Relaxed structures from a DFT study of an interstitial O at the 180° domain wall on (010) in polar orthorhombic (Pca21) Hf0.5Zr0.5O2

They can include metastable forms and reference structures, such as a clean host or a free molecule. Learned potentials proposed many of the starting structures, and made any amorphous part.

The defect with the wall at one place (Hf28O113Zr28, charge -2), relaxed in r2SCAN+rVV10:
169
Lattice="5.0629 5.2509 0 -5.0629 5.2509 0 0.001 0.0001 35.2089" pbc="T T T"
O -1.228 1.363 0.226
O -3.775 6.495 0.229
O 1.288 6.495 0.229
O -1.228 6.614 0.227
Hf 0.067 2.792 1.166
Zr -2.466 5.065 1.172
Zr 2.597 5.065 1.172
Hf 0.068 8.043 1.166
O -3.119 3.26 2.116
O 1.944 3.261 2.117
O -0.578 4.546 2.145
O -0.578 9.796 2.144
O -0.568 1.915 2.878
O -3.113 5.893 2.903
O 1.95 5.892 2.903
O -0.568 7.165 2.879
Hf 0.09 0.157 3.877
Hf 0.09 5.407 3.878
Zr -2.441 7.697 3.872
Zr 2.622 7.698 3.873
O -1.157 3.836 4.826
O -3.705 4.012 4.822
O 1.358 4.013 4.826
O -1.159 9.087 4.825
O -1.175 6.461 5.225
O 3.888 6.462 5.224
O -3.722 6.638 5.227
O 1.341 6.637 5.227
Hf 0.087 2.779 6.224
Zr -2.446 5.073 6.233
Zr 2.621 5.072 6.234
Hf 0.087 8.031 6.224
O -3.138 3.275 7.168
O 1.922 3.278 7.175
O -0.601 4.524 7.201
O -0.593 9.781 7.192
O -0.618 1.887 7.884
O -3.158 5.911 7.911
O 1.902 5.916 7.911
O -0.617 7.141 7.885
Hf 0.072 0.148 8.938
Hf 0.072 5.403 8.931
Zr -2.46 7.705 8.937
Zr 2.61 7.702 8.927
O -1.165 9.08 9.848
O -1.154 3.824 9.875
O -3.706 4.013 9.856
O 1.348 4.031 9.862
O 1.314 1.389 10.248
O -1.193 6.455 10.261
O 3.865 6.465 10.255
O 1.322 6.639 10.257
Hf 0.075 2.78 11.29
Zr -2.449 5.053 11.296
Zr 2.595 5.093 11.3
Hf 0.083 8.026 11.283
O 1.937 3.268 12.168
O 1.919 8.509 12.208
O -0.596 9.798 12.176
O -0.613 4.519 12.287
O -0.668 1.914 12.936
O -3.195 5.921 12.905
O -0.603 7.127 12.938
O 1.892 5.906 12.992
Hf -0.001 0.158 13.936
Zr -2.447 7.704 13.932
Hf 0.058 5.372 14.065
Zr 2.557 7.733 14.053
O 1.341 3.909 14.842
O -3.792 3.996 14.832
O -1.21 9.168 14.784
O -1.215 3.883 15.09
O 1.264 1.385 15.168
O -1.236 6.457 15.321
O 3.796 6.479 15.312
O 1.272 6.631 15.363
Hf 0.093 2.656 16.319
Hf 0.019 8.118 16.339
Zr 2.599 4.979 16.355
Zr -2.669 5.251 16.371
O -2.057 8.31 17.042
O -0.309 10.026 17.083
O -3.08 3.416 17.157
O 0.617 4.408 17.185
O 1.296 1.343 17.673
O -0.85 2.211 18.022
O -1.657 5.586 18.088
O 0.17 7.305 18.221
O 2.422 5.764 18.253
Hf -0.142 0.367 18.918
Hf 0.198 5.349 18.927
Zr -2.278 7.504 18.897
Zr 2.409 7.769 18.931
O 1.325 3.91 19.939
O -3.816 4.094 19.904
O -1.22 9.138 19.887
O -1.234 3.861 20.002
O -3.755 6.581 20.264
O -1.228 1.313 20.451
O -1.196 6.567 20.459
O 1.296 6.555 20.452
Zr 2.58 5.05 21.247
Zr -2.475 5.082 21.236
Hf 0.064 2.795 21.259
Hf 0.055 8.081 21.255
O -3.132 3.284 22.249
O 1.947 3.264 22.275
O -0.565 4.546 22.306
O -0.594 9.805 22.291
O -0.545 1.95 23.072
O -3.107 5.889 23.059
O 1.985 5.875 23.09
O -0.537 7.209 23.067
Zr 2.613 7.693 23.943
Hf 0.081 0.18 23.968
Hf 0.092 5.43 23.966
Zr -2.443 7.69 23.962
O 1.316 9.135 24.947
O 1.317 3.879 24.956
O -1.2 3.989 24.958
O -1.2 9.241 24.958
O -1.169 1.243 25.41
O -1.168 6.491 25.408
O -3.715 6.622 25.399
O 1.351 6.632 25.407
Hf 0.044 2.796 26.285
Zr -2.483 5.069 26.29
Zr 2.577 5.074 26.291
Hf 0.047 8.048 26.287
O -1.828 3.271 27.29
O -4.37 4.542 27.316
O 0.691 4.544 27.316
O -1.829 8.522 27.288
O 0.66 1.928 28.053
O -1.859 5.888 28.08
O 3.204 5.887 28.081
O 0.659 7.181 28.056
Hf 0.007 0.165 29
Hf 0.006 5.416 29
Zr -2.524 7.697 28.989
Zr 2.538 7.696 28.991
O 1.274 3.849 29.992
O -1.242 4.006 29.99
O 3.821 4.006 29.99
O 1.274 9.1 29.993
O -1.259 1.384 30.407
O -3.806 6.471 30.404
O 1.257 6.471 30.405
O -1.26 6.636 30.407
Hf 0.009 2.787 31.341
Zr -2.523 5.074 31.345
Zr 2.54 5.073 31.345
Hf 0.009 8.038 31.341
O -1.856 3.269 32.316
O 0.663 4.543 32.341
O -1.856 8.52 32.317
O 0.663 9.794 32.341
O 0.669 1.924 33.08
O -1.853 5.886 33.107
O 3.21 5.886 33.107
O 0.669 7.175 33.08
Zr -2.503 7.691 34.047
Zr 2.56 7.691 34.046
Hf 0.026 0.168 34.053
Hf 0.026 5.419 34.053
O -1.194 3.869 34.992
O -3.742 3.989 34.995
O 1.321 3.989 34.996
O -1.194 9.12 34.992
